Relaxed surfaces of Ti11B10 (Cmmm)

Miller indices refer to the conventional cell with roughly a = 3.0 Å, b = 45.8 Å, c = 3.3 Å. A slab's termination, or an adsorbate's site, needn't be the most stable one. Unless it was free, the lattice is the bulk crystal's, which may come from another functional.

A (1 11 1) slab (60 B and 66 Ti atoms, net moment 1 μB), relaxed in r2SCAN with the first 54 atoms held:
126
Lattice="4.4695 0 0 1.9849 26.073 0 0 0 28.0855" pbc="T T F"
Ti 3.904 7.416 11.628
Ti 5.574 23.898 11.569
Ti 2.55 0.513 11.738
Ti 4.22 16.996 11.68
B 2.708 5.389 11.81
B 3.023 14.958 11.857
B 3.339 24.541 11.912
B 2.866 11.044 12.298
B 3.181 20.621 12.348
Ti 1.669 9.008 12.476
Ti 1.985 18.583 12.526
Ti 0.315 2.097 12.582
Ti 5.1 11.683 12.638
Ti 5.416 21.258 12.688
B 3.904 9.645 12.815
B 4.22 19.222 12.866
B 3.746 5.725 13.252
B 4.062 15.308 13.306
Ti 2.55 3.68 13.426
B 4.377 24.877 13.354
Ti 2.866 13.27 13.484
Ti 3.181 22.85 13.536
Ti 1.512 6.368 13.595
Ti 1.827 15.948 13.647
Ti 2.143 25.537 13.705
B 4.785 4.341 13.778
B 5.1 13.91 13.825
B 5.416 23.493 13.879
B 4.943 9.996 14.265
B 5.258 19.572 14.316
Ti 3.746 7.96 14.443
Ti 2.392 1.048 14.549
Ti 4.062 17.535 14.493
Ti 2.708 10.635 14.605
Ti 3.023 20.209 14.655
B 1.512 8.597 14.783
B 1.827 18.174 14.833
B 1.354 4.676 15.219
B 1.669 14.259 15.274
B 1.985 23.829 15.321
Ti 4.627 2.632 15.393
Ti 4.943 12.222 15.451
Ti 5.258 21.801 15.504
Ti 3.589 5.32 15.562
Ti 3.904 14.899 15.615
B 2.392 3.292 15.745
Ti 4.22 24.489 15.673
B 2.708 12.862 15.792
B 3.023 22.445 15.846
B 2.55 8.948 16.232
B 2.866 18.524 16.283
Ti 1.354 6.912 16.411
Ti 0 0 16.517
Ti 1.669 16.486 16.46
B 1.964 8.94 7.504
Ti 0.816 6.913 7.618
Ti 4.207 9.522 7.719
B 3.006 7.627 7.934
B 3.153 13.169 8.493
Ti 2.007 11.117 8.566
Ti 0.569 4.348 8.656
Ti 5.391 13.747 8.71
B 4.199 11.8 8.888
B 4.069 7.882 9.345
B 2.693 0.898 9.53
Ti 2.859 5.84 9.46
B 4.351 17.412 9.478
Ti 3.204 15.354 9.56
Ti 1.826 8.512 9.728
Ti 2.119 17.993 9.72
Ti 3.54 24.968 9.653
Ti 0.475 1.491 9.82
B 0.632 6.481 9.839
B 5.397 16.042 9.881
B 5.72 25.659 9.995
B 5.259 12.108 10.33
Ti 2.691 3.103 10.417
Ti 4.062 10.09 10.499
B 5.525 21.643 10.514
Ti 4.395 19.604 10.561
Ti 3.031 12.752 10.71
Ti 3.313 22.244 10.742
B 1.835 10.715 10.843
B 2.117 20.278 10.899
B 1.673 6.775 11.294
B 1.982 16.352 11.328
Ti 0.471 4.705 11.403
B 2.311 25.915 11.387
Ti 5.253 14.34 11.493
Ti 4.79 9.567 16.596
Ti 5.086 19.151 16.604
B 3.592 7.553 16.76
B 3.894 17.136 16.818
B 3.457 3.622 17.186
B 3.737 13.191 17.245
Ti 2.248 1.654 17.31
B 4.059 22.745 17.288
Ti 2.542 11.153 17.378
Ti 2.87 20.726 17.401
Ti 1.182 4.303 17.519
B 4.511 2.249 17.582
Ti 1.51 13.819 17.591
Ti 1.84 23.398 17.66
B 4.784 11.798 17.757
B 5.095 21.359 17.788
B 4.646 7.862 18.209
B 4.94 17.456 18.283
Ti 3.456 5.913 18.371
Ti 3.747 15.394 18.364
Ti 4.114 24.887 18.432
Ti 2.37 8.551 18.53
B 1.225 6.49 18.609
Ti 2.725 18.098 18.718
B 1.504 16.044 18.763
B 1.374 12.103 19.199
B 1.691 21.636 19.191
Ti 4.651 10.156 19.377
Ti 4.935 19.741 19.404
Ti 3.565 12.785 19.52
Ti 3.876 22.335 19.518
B 2.42 10.734 19.593
B 2.716 20.32 19.609
B 2.572 16.266 20.164
Ti 1.364 14.378 20.362
Ti 4.749 16.95 20.511
B 3.613 14.952 20.586

A (061) slab (80 B and 88 Ti atoms, net moment 17.8 μB), relaxed in r2SCAN with the first 64 atoms held:
168
Lattice="6.0937 0 0 -1.5234 25.0144 0 0 0 26.5711" pbc="T T F"
Ti 0 21.44 11.158
Ti 3.047 21.44 11.158
B 0 1.057 11.355
B 3.047 1.057 11.355
B 0 5.588 11.51
B 3.047 5.588 11.51
B 1.523 1.953 11.737
B 4.57 1.953 11.737
B 0 10.128 11.668
B 3.047 10.128 11.668
B 0 14.667 11.826
B 3.047 14.667 11.826
B 1.523 6.5 11.899
B 4.57 6.5 11.899
B 0 19.214 11.987
B 3.047 19.214 11.987
B 1.523 11.039 12.056
B 4.57 11.039 12.056
B 1.523 15.579 12.214
B 4.57 15.579 12.214
B 1.523 20.11 12.369
B 4.57 20.11 12.369
Ti 0 24.742 12.566
Ti 3.047 24.742 12.566
Ti 1.523 4.283 12.731
Ti 4.57 4.283 12.731
Ti 1.523 8.82 12.888
Ti 4.57 8.82 12.888
Ti 1.523 13.36 13.046
Ti 4.57 13.36 13.046
Ti 1.523 17.902 13.205
Ti 4.57 17.902 13.205
Ti 1.523 22.449 13.366
Ti 4.57 22.449 13.366
Ti 0 1.982 13.527
Ti 3.047 1.982 13.527
Ti 0 6.525 13.687
Ti 3.047 6.525 13.687
Ti 0 11.065 13.845
Ti 3.047 11.065 13.845
Ti 0 15.602 14.002
Ti 3.047 15.602 14.002
Ti 0 20.157 14.166
Ti 3.047 20.157 14.166
B 1.523 24.788 14.363
B 4.57 24.788 14.363
B 0 4.306 14.518
B 3.047 4.306 14.518
B 1.523 0.67 14.746
B 4.57 0.67 14.746
B 0 8.846 14.676
B 3.047 8.846 14.676
B 0 13.385 14.834
B 3.047 13.385 14.834
B 1.523 5.217 14.907
B 4.57 5.217 14.907
B 0 17.932 14.995
B 3.047 17.932 14.995
B 1.523 9.756 15.064
B 4.57 9.756 15.064
B 1.523 14.296 15.222
B 4.57 14.296 15.222
B 1.523 18.828 15.377
B 4.57 18.828 15.377
Ti 3.047 0.009 7.542
Ti 4.569 25.004 7.547
Ti 0 4.56 7.63
Ti 3.047 4.556 7.629
Ti -0.001 9.086 7.775
Ti 3.047 9.085 7.775
Ti -0.002 13.622 7.934
Ti 3.048 13.623 7.934
Ti 0.068 18.149 8.107
Ti 2.979 18.149 8.107
Ti 0.001 22.702 8.236
Ti 3.046 22.702 8.236
B 0 2.398 8.441
B 3.047 2.396 8.44
B 0 6.916 8.607
B 3.047 6.915 8.605
B 1.524 3.215 8.656
B 4.57 3.215 8.656
B 1.523 7.748 8.816
B 4.57 7.747 8.816
B 0 11.446 8.762
B 3.047 11.445 8.762
B -0.003 15.983 8.92
B 3.049 15.983 8.92
B 1.523 12.279 8.97
B 4.57 12.277 8.972
B 4.57 16.831 9.127
B -0.001 20.484 9.08
B 3.047 20.484 9.08
B 1.523 16.799 9.166
B 1.523 21.296 9.261
B 4.57 21.303 9.268
Ti 1.523 1.004 9.542
Ti 4.57 1.004 9.542
Ti 1.524 5.547 9.707
Ti 4.57 5.547 9.707
Ti 1.524 10.079 9.861
Ti 4.57 10.08 9.861
Ti 1.523 14.611 10.021
Ti 4.57 14.612 10.017
Ti 1.523 19.144 10.198
Ti 4.57 19.138 10.178
Ti 1.524 23.718 10.282
Ti 4.57 23.718 10.286
Ti 0 3.275 10.549
Ti 3.047 3.275 10.548
Ti 0 7.814 10.704
Ti 3.047 7.814 10.703
Ti 0.001 12.351 10.86
Ti 3.046 12.351 10.86
Ti -0.008 16.883 11.023
Ti 3.055 16.883 11.023
Ti -0.002 23.458 15.516
Ti 3.049 23.458 15.516
Ti 1.516 2.992 15.713
Ti 4.578 2.992 15.713
Ti 1.524 7.532 15.872
Ti 4.57 7.532 15.872
Ti 1.524 12.072 16.028
Ti 4.57 12.072 16.028
Ti 1.523 16.609 16.149
Ti 4.57 16.609 16.151
Ti 1.523 21.21 16.3
Ti 4.57 21.212 16.308
Ti 3.047 0.718 16.543
Ti 0 0.726 16.568
Ti 0 5.269 16.713
Ti 3.047 5.271 16.71
Ti 0 9.804 16.873
Ti 3.047 9.804 16.873
Ti -0.001 14.342 17.02
Ti 3.048 14.341 17.02
Ti 0.001 18.906 17.226
Ti 3.046 18.906 17.226
B 1.523 23.549 17.448
B 4.57 23.542 17.45
B 0 3.052 17.604
B 3.047 3.082 17.567
B 0 24.337 17.633
B 3.047 24.337 17.633
B 1.52 3.894 17.815
B 4.573 3.894 17.815
B 0 7.605 17.758
B 3.047 7.603 17.764
B 0 12.139 17.913
B 3.047 12.139 17.913
B 1.524 8.436 17.97
B 4.57 8.436 17.969
B 1.523 12.971 18.126
B 4.57 12.972 18.127
B -0.001 16.708 18.102
B 3.047 16.708 18.102
B 1.523 17.445 18.221
B 4.57 17.449 18.222
Ti 0.008 22.08 18.31
Ti 3.038 22.08 18.31
Ti 1.594 1.732 18.621
Ti 4.5 1.732 18.621
Ti 1.519 6.258 18.796
Ti 4.575 6.258 18.796
Ti 1.523 10.807 18.957
Ti 4.571 10.806 18.956
Ti 1.524 15.305 19.077
Ti 4.57 15.309 19.078

A (0 10 1) slab (80 B and 88 Ti atoms, net moment 4.5 μB), relaxed in r2SCAN with the first 64 atoms held:
168
Lattice="6.0937 0 0 -1.5234 28.2279 0 0 0 25.5093" pbc="T T F"
Ti 0 25.859 10.793
Ti 3.047 25.859 10.793
Ti 1.523 17.563 10.915
Ti 4.57 17.563 10.915
B 0 23.514 11.133
B 3.047 23.514 11.133
Ti 0 15.153 11.209
Ti 3.047 15.153 11.209
B 0 6.791 11.284
B 3.047 6.791 11.284
Ti 1.523 12.743 11.502
Ti 4.57 12.743 11.502
Ti 0 4.446 11.624
Ti 3.047 4.446 11.624
B 1.523 24.322 11.707
B 4.57 24.322 11.707
B 1.523 10.392 11.837
B 4.57 10.392 11.837
Ti 1.523 2.033 11.915
Ti 4.57 2.033 11.915
Ti 1.523 21.979 12.047
Ti 4.57 21.979 12.047
Ti 0 19.561 12.335
Ti 3.047 19.561 12.335
B 0 27.916 12.255
B 3.047 27.916 12.255
B 0 11.186 12.401
B 3.047 11.186 12.401
Ti 0 8.85 12.747
Ti 3.047 8.85 12.747
B 0 17.226 12.681
B 3.047 17.226 12.681
B 0 0.495 12.828
B 3.047 0.495 12.828
Ti 1.523 6.433 13.035
Ti 4.57 6.433 13.035
B 1.523 18.02 13.246
B 4.57 18.02 13.246
Ti 1.523 26.378 13.167
Ti 4.57 26.378 13.167
B 1.523 4.089 13.376
B 4.57 4.089 13.376
Ti 0 23.965 13.459
Ti 3.047 23.965 13.459
Ti 1.523 15.669 13.581
Ti 4.57 15.669 13.581
B 0 21.62 13.798
B 3.047 21.62 13.798
Ti 0 13.259 13.874
Ti 3.047 13.259 13.874
B 0 4.897 13.95
B 3.047 4.897 13.95
Ti 1.523 10.849 14.168
Ti 4.57 10.849 14.168
Ti 0 2.552 14.29
Ti 3.047 2.552 14.29
B 1.523 22.428 14.372
B 4.57 22.428 14.372
B 1.523 8.498 14.503
B 4.57 8.498 14.503
Ti 1.523 0.139 14.581
Ti 4.57 0.139 14.581
Ti 1.523 20.085 14.713
Ti 4.57 20.085 14.713
Ti 0.001 12.685 7.535
Ti 1.509 10.275 7.834
Ti 4.587 10.272 7.834
Ti -0.017 1.952 7.904
Ti 3.014 1.952 7.902
B 0 22.69 7.955
B 3.047 22.692 7.955
B 1.524 22.029 8.11
B 4.57 22.03 8.11
B 1.527 7.975 8.246
B 4.57 7.974 8.246
Ti 0.009 27.818 8.155
Ti 3.051 27.829 8.157
Ti 1.506 19.482 8.316
Ti 4.582 19.483 8.316
B 0.001 8.678 8.525
Ti 3.049 17.161 8.53
B 3.048 8.704 8.561
Ti 0.003 17.068 8.577
B 0 25.512 8.607
B 3.048 25.518 8.606
Ti 0.001 6.377 8.909
Ti 3.048 6.381 8.905
B 1.523 26.224 8.915
B 4.573 26.225 8.917
Ti 1.508 14.616 8.961
Ti 4.588 14.617 8.962
B 1.513 12.308 9.184
B 4.581 12.308 9.184
Ti 1.54 3.894 9.295
Ti 4.572 3.9 9.298
Ti 1.525 23.912 9.27
Ti 4.569 23.913 9.269
B 1.521 1.578 9.6
B 4.566 1.581 9.597
B 3.047 13.06 9.733
Ti 0 21.406 9.735
Ti 3.047 21.402 9.729
B 0 13.072 9.797
B 0 19.104 10.01
B 3.046 19.099 10.002
Ti 0 10.746 10.072
Ti 3.047 10.731 10.099
B -0.001 2.383 10.171
B 3.046 2.379 10.171
Ti 1.522 8.346 10.444
Ti 4.573 8.346 10.443
Ti 0 0.027 10.469
Ti 3.047 0.025 10.473
B 1.523 19.875 10.595
B 4.571 19.875 10.595
B 1.525 6.003 10.699
B 4.57 5.999 10.696
B 0 26.07 14.913
B 3.046 26.069 14.913
Ti 0.001 17.689 15.033
Ti 3.048 17.687 15.034
B -0.001 9.287 15.106
B 3.047 9.283 15.061
Ti 3.047 6.923 15.316
B 0.004 15.355 15.324
B 3.052 15.351 15.324
Ti -0.001 7 15.355
B 4.57 26.849 15.503
B 1.523 26.851 15.501
Ti 1.452 4.543 15.756
Ti 4.639 4.543 15.757
Ti 1.523 24.541 15.761
Ti 4.571 24.542 15.762
B 1.528 16.127 15.899
B 4.575 16.128 15.898
Ti 1.521 13.789 16.136
Ti 4.579 13.787 16.145
B 1.537 2.216 16.16
B 4.558 2.214 16.156
Ti 0.001 22.037 16.242
Ti 3.048 22.037 16.243
B 0 2.892 16.483
B 3.048 3.022 16.535
Ti 0.033 11.277 16.537
Ti 3.065 11.33 16.541
B 0 19.717 16.591
B 3.047 19.717 16.594
Ti 1.625 8.885 16.814
Ti 4.456 8.9 16.82
Ti 0.001 0.63 16.907
Ti 3.049 0.63 16.898
B 1.523 20.427 16.9
B 4.57 20.428 16.9
B 1.566 6.46 17.071
B 4.527 6.46 17.071
B -0.001 5.778 17.193
Ti 0.001 26.451 17.208
Ti 3.04 26.452 17.208
Ti 1.525 18.115 17.349
Ti 4.57 18.116 17.35
B 0.001 23.931 17.397
B 3.048 23.932 17.397
B 3.046 7.249 17.561
Ti 0.007 15.727 17.565
Ti 3.053 15.73 17.567
B 1.524 23.274 17.553
B 4.571 23.273 17.553
Ti 3.046 5.087 17.942

A (001) slab (80 B and 88 Ti atoms, net moment 1 μB), relaxed in r2SCAN with the first 84 atoms held:
168
Lattice="6.0937 0 0 1.5234 23.0104 0 0 0 26.1452" pbc="T T F"
Ti 0 0 10.62
Ti 3.047 0 10.62
B 3.047 2.543 10.62
B 6.094 2.543 10.62
B 1.523 3.517 10.62
B 4.57 3.517 10.62
Ti 1.523 6.05 10.62
Ti 4.57 6.05 10.62
Ti 3.047 8.487 10.62
Ti 6.094 8.487 10.62
B 3.047 11.01 10.62
B 6.094 11.01 10.62
B 1.523 12 10.62
B 4.57 12 10.62
Ti 1.523 14.523 10.62
Ti 4.57 14.523 10.62
Ti 3.047 16.96 10.62
Ti 6.094 16.96 10.62
B 3.047 19.493 10.62
B 6.094 19.493 10.62
B 1.523 20.468 10.62
B 4.57 20.468 10.62
Ti 1.523 1.795 12.255
Ti 4.57 1.795 12.255
Ti 3.047 4.246 12.255
Ti 6.094 4.246 12.255
B 3.047 6.772 12.255
B 6.094 6.772 12.255
B 1.523 7.763 12.255
B 4.57 7.763 12.255
Ti 1.523 10.285 12.255
Ti 4.57 10.285 12.255
Ti 3.047 12.725 12.255
Ti 6.094 12.725 12.255
B 3.047 15.247 12.255
B 6.094 15.247 12.255
B 1.523 16.238 12.255
B 4.57 16.238 12.255
Ti 1.523 18.764 12.255
Ti 4.57 18.764 12.255
Ti 3.047 21.216 12.255
Ti 6.094 21.216 12.255
Ti 0 0 13.89
Ti 3.047 0 13.89
B 3.047 2.543 13.89
B 6.094 2.543 13.89
B 1.523 3.517 13.89
B 4.57 3.517 13.89
Ti 1.523 6.05 13.89
Ti 4.57 6.05 13.89
Ti 3.047 8.487 13.89
Ti 6.094 8.487 13.89
B 3.047 11.01 13.89
B 6.094 11.01 13.89
B 1.523 12 13.89
B 4.57 12 13.89
Ti 1.523 14.523 13.89
Ti 4.57 14.523 13.89
Ti 3.047 16.96 13.89
Ti 6.094 16.96 13.89
B 3.047 19.493 13.89
B 6.094 19.493 13.89
B 1.523 20.468 13.89
B 4.57 20.468 13.89
Ti 1.523 1.795 15.525
Ti 4.57 1.795 15.525
Ti 3.047 4.246 15.525
Ti 6.094 4.246 15.525
B 3.047 6.772 15.525
B 6.094 6.772 15.525
B 1.523 7.763 15.525
B 4.57 7.763 15.525
Ti 1.523 10.285 15.525
Ti 4.57 10.285 15.525
Ti 3.047 12.725 15.525
Ti 6.094 12.725 15.525
B 3.047 15.247 15.525
B 6.094 15.247 15.525
B 1.523 16.238 15.525
B 4.57 16.238 15.525
Ti 1.523 18.764 15.525
Ti 4.57 18.764 15.525
Ti 3.047 21.216 15.525
Ti 6.094 21.216 15.525
Ti 0 0 7.4
Ti 3.047 0 7.401
Ti 1.506 6.056 7.394
Ti 4.554 6.055 7.395
Ti 3.065 8.462 7.383
Ti 6.112 8.46 7.383
Ti 4.552 14.549 7.383
Ti 1.505 14.551 7.383
Ti 3.063 16.956 7.395
Ti 6.111 16.954 7.394
B 3.05 2.634 7.532
B 6.097 2.633 7.533
B 1.527 3.433 7.549
B 4.574 3.432 7.549
B 3.046 11.095 7.532
B 6.093 11.095 7.532
B 1.524 11.915 7.532
B 4.571 11.915 7.532
B 3.043 19.578 7.549
B 6.09 19.578 7.549
B 1.52 20.377 7.533
B 4.567 20.377 7.532
Ti 1.524 1.702 8.957
Ti 4.572 1.702 8.957
Ti 3.05 4.294 9
Ti 6.096 4.294 9
B 3.045 6.777 8.971
B 6.092 6.777 8.972
B 1.526 7.755 8.97
B 4.573 7.755 8.969
Ti 1.523 10.235 8.979
Ti 4.569 10.235 8.979
Ti 3.048 12.775 8.979
Ti 6.094 12.775 8.979
B 3.044 15.256 8.969
B 6.091 15.256 8.97
B 1.525 16.233 8.972
B 4.572 16.233 8.971
Ti 1.521 18.716 9
Ti 4.568 18.717 9
Ti 3.045 21.309 8.957
Ti 6.093 21.309 8.957
Ti 0 0 17.116
Ti 3.047 0 17.121
B 3.047 2.533 17.167
B 6.094 2.533 17.166
B 1.523 3.496 17.171
B 4.57 3.496 17.171
Ti 1.526 5.987 17.162
Ti 4.572 5.987 17.162
Ti 3.05 8.529 17.169
Ti 6.096 8.529 17.169
B 3.045 11.015 17.175
B 6.092 11.015 17.175
B 1.526 11.995 17.175
B 4.572 11.995 17.175
Ti 1.521 14.481 17.169
Ti 4.567 14.481 17.169
Ti 3.045 17.024 17.162
Ti 6.092 17.024 17.162
B 3.047 19.514 17.171
B 6.094 19.514 17.171
B 1.523 20.478 17.166
B 4.57 20.478 17.167
B 3.051 6.839 18.614
B 6.097 6.839 18.614
B 1.528 7.662 18.615
B 4.574 7.662 18.615
B 3.043 15.349 18.615
B 6.09 15.348 18.615
B 1.52 16.172 18.614
B 4.567 16.172 18.614
Ti 1.522 1.733 18.705
Ti 4.572 1.733 18.705
Ti 3.045 21.278 18.705
Ti 6.095 21.278 18.705
Ti 3.048 4.201 18.751
Ti 6.094 4.201 18.751
Ti 1.506 10.307 18.76
Ti 4.553 10.306 18.76
Ti 3.064 12.704 18.76
Ti 6.111 12.704 18.76
Ti 1.523 18.81 18.751
Ti 4.57 18.81 18.751

A (1 11 1) slab (60 B and 66 Ti atoms, net moment 1.3 μB), relaxed in r2SCAN with the first 46 atoms held:
126
Lattice="4.4695 0 0 1.9849 26.073 0 0 0 26.1181" pbc="T T F"
B 1.827 10.694 10.848
B 2.143 20.27 10.899
B 1.669 6.773 11.285
B 1.985 16.356 11.339
B 2.3 25.925 11.386
Ti 0.473 4.729 11.458
Ti 5.258 14.318 11.516
Ti 3.904 7.416 11.628
Ti 5.574 23.898 11.569
Ti 2.55 0.513 11.738
Ti 4.22 16.996 11.68
B 2.708 5.389 11.81
B 3.023 14.958 11.857
B 3.339 24.541 11.912
B 2.866 11.044 12.298
B 3.181 20.621 12.348
Ti 1.669 9.008 12.476
Ti 1.985 18.583 12.526
Ti 0.315 2.097 12.582
Ti 5.1 11.683 12.638
Ti 5.416 21.258 12.688
B 3.904 9.645 12.815
B 4.22 19.222 12.866
B 3.746 5.725 13.252
B 4.062 15.308 13.306
Ti 2.55 3.68 13.426
B 4.377 24.877 13.354
Ti 2.866 13.27 13.484
Ti 3.181 22.85 13.536
Ti 1.512 6.368 13.595
Ti 1.827 15.948 13.647
Ti 2.143 25.537 13.705
B 4.785 4.341 13.778
B 5.1 13.91 13.825
B 5.416 23.493 13.879
B 4.943 9.996 14.265
B 5.258 19.572 14.316
Ti 3.746 7.96 14.443
Ti 2.392 1.048 14.549
Ti 4.062 17.535 14.493
Ti 2.708 10.635 14.605
Ti 3.023 20.209 14.655
B 1.512 8.597 14.783
B 1.827 18.174 14.833
B 1.354 4.676 15.219
B 1.669 14.259 15.274
B 1.956 8.898 7.495
B 2.271 18.511 7.547
B 0.572 2.015 7.632
Ti 0.824 6.868 7.603
Ti 5.606 16.515 7.63
Ti 3.922 0.021 7.693
Ti 4.208 9.48 7.717
Ti 4.519 19.086 7.778
Ti 2.828 2.615 7.87
B 3 7.599 7.939
B 1.62 0.709 8.049
B 3.311 17.2 7.978
B 3.149 13.131 8.504
Ti 2.001 11.087 8.561
Ti 2.314 20.676 8.615
B 3.459 22.717 8.563
Ti 0.591 4.142 8.71
Ti 5.394 13.72 8.725
Ti 5.702 23.305 8.773
B 4.187 11.758 8.887
B 4.501 21.344 8.944
B 4.065 7.842 9.336
B 2.699 0.917 9.43
Ti 2.848 5.8 9.441
Ti 3.16 15.364 9.421
B 4.377 17.423 9.378
Ti 3.471 24.946 9.48
Ti 1.818 8.491 9.725
B 0.631 6.454 9.831
Ti 2.132 18.076 9.774
Ti 0.454 1.602 9.865
B 5.414 16.016 9.86
B 5.728 25.603 9.921
B 5.251 12.084 10.322
B 5.565 21.666 10.379
Ti 4.058 10.067 10.504
Ti 2.692 3.173 10.618
Ti 4.373 19.646 10.557
Ti 3.025 12.73 10.707
Ti 3.338 22.309 10.762
Ti 4.625 2.607 15.338
B 1.982 23.817 15.323
Ti 4.942 12.219 15.412
Ti 5.261 21.79 15.453
Ti 3.595 5.301 15.565
Ti 3.908 14.881 15.616
B 2.402 3.297 15.741
B 2.715 12.864 15.794
B 3.038 22.43 15.829
Ti 4.234 24.503 15.751
Ti 1.367 6.877 16.346
B 2.553 8.935 16.263
B 2.868 18.507 16.31
Ti 1.679 16.449 16.398
Ti 0.023 0.02 16.675
B 3.591 7.527 16.743
Ti 4.807 9.584 16.701
Ti 5.124 19.153 16.747
B 3.904 17.099 16.793
B 3.472 3.604 17.167
B 3.778 13.184 17.23
Ti 2.265 1.63 17.326
B 4.096 22.721 17.272
Ti 2.572 11.225 17.392
Ti 2.887 20.788 17.433
Ti 1.189 4.272 17.495
B 4.517 2.24 17.574
B 4.814 11.808 17.613
Ti 1.495 13.85 17.557
Ti 1.819 23.395 17.572
B 5.133 21.367 17.653
B 4.659 7.747 18.142
B 4.97 17.324 18.195
Ti 3.45 5.865 18.344
Ti 3.761 15.44 18.395
Ti 4.132 24.878 18.412
Ti 2.365 8.435 18.492
Ti 2.674 18.011 18.54
B 1.231 6.436 18.57
B 1.54 16.015 18.626
